Relaxed crystal structures

TiW2O8 (C2/c), relaxed in r2SCAN:
{"group": "C2/c", "cell": {"a": 11.507, "b": 7.307, "c": 7.35, "beta": 122.66}, "sites": [["Ti", "4e", 0, 0.02, 0.25], ["W", "8f", 0.2292, 0.2715, 0.7597], ["O", "8f", 0.0871, 0.1165, 0.5742], ["O", "8f", 0.1555, 0.4847, 0.6631], ["O", "8f", 0.1357, 0.2002, 0.2933], ["O", "8f", 0.1473, 0.1714, 0.9322]]}

ThW2O8 (C2/c), relaxed in r2SCAN:
{"group": "C2/c", "cell": {"a": 12.142, "b": 8.335, "c": 7.966, "beta": 122.88}, "sites": [["Th", "4e", 0, 0.0378, 0.25], ["W", "8f", 0.2135, 0.2777, 0.7714], ["O", "8f", 0.0997, 0.1218, 0.5921], ["O", "8f", 0.1283, 0.4519, 0.6816], ["O", "8f", 0.1614, 0.2091, 0.2826], ["O", "8f", 0.1591, 0.1657, 0.9439]]}
